Relaxed structures: F-43m YPtSb(110) on F-43m BeTe(110)

3 cells of YPtSb(110) on 4 of BeTe(110), with [1-1-2] along [1-10]; the film is strained by −0.7% and −0.7% in the plane and +0.8% along its normal. The learned potential PET-MAD placed the film on the substrate, for up to three pairs of terminations. DFT then relaxed up to 6 Å on each side of the interface, with the rest of the substrate held and the rest of the film rigid, and the same atoms of each slab alone.

The interface (40 Be, 30 Pt, 30 Sb, 40 Te and 30 Y atoms), relaxed in r2SCAN+rVV10:
170
Lattice="7.983 0 0 0 11.2897 0 0 0 56" pbc="T T F"
Te 0.005 1.301 7.199
Te 3.997 1.301 7.199
Te 0.005 6.946 7.199
Te 3.997 6.946 7.199
Be 2.001 2.413 7.84
Be 5.992 2.413 7.84
Be 2.001 8.058 7.84
Be 5.992 8.058 7.84
Be 0.002 0.013 9.281
Be 3.994 0.013 9.281
Be 0.002 5.658 9.281
Be 3.994 5.658 9.281
Te 1.998 4.237 9.363
Te 5.99 4.237 9.363
Te 1.998 9.882 9.363
Te 5.99 9.882 9.363
Te 0.002 1.399 11.328
Te 3.993 1.399 11.328
Te 0.002 7.044 11.328
Te 3.993 7.044 11.328
Be 1.998 2.812 11.354
Be 5.989 2.812 11.354
Be 1.998 8.457 11.354
Be 5.989 8.457 11.354
Be 0 0 13.324
Be 3.991 0 13.324
Te 1.996 4.234 13.324
Te 5.987 4.234 13.324
Be 0 5.645 13.324
Be 3.991 5.645 13.324
Te 1.996 9.879 13.324
Te 5.987 9.879 13.324
Te 0 1.411 15.32
Te 3.991 1.411 15.32
Be 1.996 2.822 15.32
Be 5.987 2.822 15.32
Te 0 7.056 15.32
Te 3.991 7.056 15.32
Be 1.996 8.467 15.32
Be 5.987 8.467 15.32
Be 0 0 17.316
Be 3.991 0 17.316
Te 1.996 4.234 17.316
Te 5.987 4.234 17.316
Be 0 5.645 17.316
Be 3.991 5.645 17.316
Te 1.996 9.879 17.316
Te 5.987 9.879 17.316
Te 0 1.411 19.311
Te 3.991 1.411 19.311
Be 1.996 2.822 19.311
Be 5.987 2.822 19.311
Te 0 7.056 19.311
Te 3.991 7.056 19.311
Be 1.996 8.467 19.311
Be 5.987 8.467 19.311
Be 0.052 5.528 21.208
Te 2.024 4.125 21.333
Te 6 4.192 21.35
Be 3.981 5.583 21.29
Te 5.969 9.935 21.254
Te 2.006 9.976 21.266
Be 4 0.089 21.377
Be 7.967 0.055 21.368
Te 0.079 7.072 23.01
Be 6.004 8.294 22.996
Te 3.941 7.046 23.226
Be 2.044 8.557 23.184
Be 1.969 2.748 23.396
Be 5.971 2.886 23.448
Te 4.053 1.393 23.523
Te 7.942 1.379 23.511
Te 6.294 9.362 25.062
Be 0.063 6.263 25.216
Te 1.746 4.354 25.259
Te 2.217 9.776 25.289
Te 5.795 4.564 25.408
Be 3.664 5.843 25.363
Be 0.095 10.971 25.39
Be 4.273 11.192 25.645
Pt 0.056 7.922 26.736
Y 2.066 1.224 27.531
Sb 2.415 6.866 27.614
Y 4.881 8.927 27.705
Pt 4.697 0.439 27.787
Sb 7.407 10.862 27.835
Sb 4.708 3.105 27.945
Pt 2.162 4.062 27.936
Y 7.548 5.326 27.856
Y 0.718 8.797 29.877
Pt 3.405 7.989 30.026
Pt 0.875 0.371 30.051
Y 6.182 1.341 30.133
Sb 0.834 3.189 30.073
Pt 6.15 4.141 30.054
Y 3.48 5.138 30.139
Sb 6.096 7.004 30.116
Sb 3.476 10.775 30.063
Pt 4.816 0.41 32.397
Y 2.143 1.343 32.398
Sb 4.815 3.232 32.398
Pt 2.155 4.173 32.397
Y 7.465 5.106 32.398
Sb 2.154 6.995 32.398
Pt 7.477 7.936 32.397
Y 4.804 8.869 32.398
Sb 7.476 10.759 32.398
Pt 0.825 0.41 34.737
Y 6.135 1.343 34.738
Sb 0.824 3.232 34.738
Pt 6.147 4.173 34.737
Y 3.474 5.106 34.738
Sb 6.146 6.995 34.738
Pt 3.486 7.936 34.737
Y 0.813 8.869 34.738
Sb 3.485 10.759 34.738
Pt 4.816 0.41 37.076
Y 2.143 1.343 37.077
Sb 4.815 3.232 37.078
Pt 2.155 4.173 37.076
Y 7.465 5.106 37.077
Sb 2.154 6.995 37.078
Pt 7.477 7.936 37.076
Y 4.804 8.869 37.077
Sb 7.476 10.759 37.078
Pt 0.825 0.41 39.416
Y 6.135 1.343 39.417
Sb 0.824 3.232 39.417
Pt 6.147 4.173 39.416
Y 3.474 5.106 39.417
Sb 6.146 6.995 39.417
Pt 3.486 7.936 39.416
Y 0.813 8.869 39.417
Sb 3.485 10.759 39.417
Pt 4.816 0.41 41.755
Y 2.143 1.343 41.757
Sb 4.815 3.232 41.757
Pt 2.155 4.173 41.755
Y 7.465 5.106 41.757
Sb 2.154 6.995 41.757
Pt 7.477 7.936 41.755
Y 4.804 8.869 41.757
Sb 7.476 10.759 41.757
Pt 0.825 0.41 44.095
Y 6.135 1.343 44.096
Sb 0.824 3.232 44.096
Pt 6.147 4.173 44.095
Y 3.474 5.106 44.096
Sb 6.146 6.995 44.096
Pt 3.486 7.936 44.095
Y 0.813 8.869 44.096
Sb 3.485 10.759 44.096
Pt 4.844 0.429 46.447
Y 2.162 1.355 46.423
Sb 4.804 3.225 46.425
Pt 2.183 4.192 46.447
Y 7.484 5.119 46.423
Sb 2.143 6.988 46.425
Pt 7.505 7.956 46.447
Y 4.823 8.882 46.423
Sb 7.465 10.751 46.425
Pt 0.854 0.433 48.576
Pt 6.176 4.196 48.576
Pt 3.515 7.959 48.576
Y 6.129 1.337 48.772
Y 3.468 5.1 48.772
Y 0.807 8.863 48.772
Sb 0.821 3.231 48.868
Sb 6.143 6.994 48.868
Sb 3.482 10.757 48.868

The strained slab of F-43m YPtSb(110) alone (30 Pt, 30 Sb and 30 Y atoms), relaxed in r2SCAN+rVV10:
90
Lattice="7.983 0 0 0 11.2897 0 0 0 34.56" pbc="T T F"
Sb 4.865 3.131 6.641
Sb 2.204 6.894 6.641
Sb 7.526 10.657 6.641
Y 2.171 1.227 6.779
Y 7.493 4.99 6.779
Y 4.832 8.753 6.779
Pt 4.843 0.292 6.983
Pt 2.182 4.055 6.983
Pt 7.504 7.819 6.983
Pt 0.901 0.334 9.111
Y 6.175 1.238 9.087
Sb 0.83 3.103 9.096
Pt 6.223 4.097 9.111
Y 3.514 5.001 9.087
Sb 6.152 6.866 9.096
Pt 3.562 7.86 9.111
Y 0.853 8.765 9.087
Sb 3.491 10.629 9.096
Pt 4.851 0.301 11.433
Y 2.178 1.234 11.434
Sb 4.85 3.123 11.435
Pt 2.19 4.064 11.433
Y 7.5 4.997 11.434
Sb 2.189 6.886 11.435
Pt 7.512 7.827 11.433
Y 4.839 8.76 11.434
Sb 7.511 10.649 11.435
Pt 0.859 0.301 13.773
Y 6.169 1.234 13.774
Sb 0.858 3.123 13.774
Pt 6.181 4.064 13.773
Y 3.508 4.997 13.774
Sb 6.18 6.886 13.774
Pt 3.52 7.827 13.773
Y 0.847 8.76 13.774
Sb 3.519 10.649 13.774
Pt 4.851 0.301 16.113
Y 2.178 1.234 16.114
Sb 4.85 3.123 16.114
Pt 2.19 4.064 16.113
Y 7.5 4.997 16.114
Sb 2.189 6.886 16.114
Pt 7.512 7.827 16.113
Y 4.839 8.76 16.114
Sb 7.511 10.649 16.114
Pt 0.859 0.301 18.452
Y 6.169 1.234 18.453
Sb 0.858 3.123 18.453
Pt 6.181 4.064 18.452
Y 3.508 4.997 18.453
Sb 6.18 6.886 18.453
Pt 3.52 7.827 18.452
Y 0.847 8.76 18.453
Sb 3.519 10.649 18.453
Pt 4.851 0.301 20.792
Y 2.178 1.234 20.793
Sb 4.85 3.123 20.793
Pt 2.19 4.064 20.792
Y 7.5 4.997 20.793
Sb 2.189 6.886 20.793
Pt 7.512 7.827 20.792
Y 4.839 8.76 20.793
Sb 7.511 10.649 20.793
Pt 0.859 0.301 23.131
Y 6.169 1.234 23.132
Sb 0.858 3.123 23.133
Pt 6.181 4.064 23.131
Y 3.508 4.997 23.132
Sb 6.18 6.886 23.133
Pt 3.52 7.827 23.131
Y 0.847 8.76 23.132
Sb 3.519 10.649 23.133
Pt 4.879 0.32 25.483
Y 2.197 1.246 25.459
Sb 4.839 3.115 25.461
Pt 2.218 4.083 25.483
Y 7.519 5.009 25.459
Sb 2.178 6.879 25.461
Pt 7.54 7.846 25.483
Y 4.858 8.772 25.459
Sb 7.5 10.642 25.461
Pt 0.888 0.324 27.613
Pt 6.21 4.087 27.613
Pt 3.549 7.85 27.613
Y 6.163 1.228 27.808
Y 3.502 4.991 27.808
Y 0.841 8.754 27.808
Sb 0.855 3.121 27.904
Sb 6.177 6.885 27.904
Sb 3.516 10.648 27.904
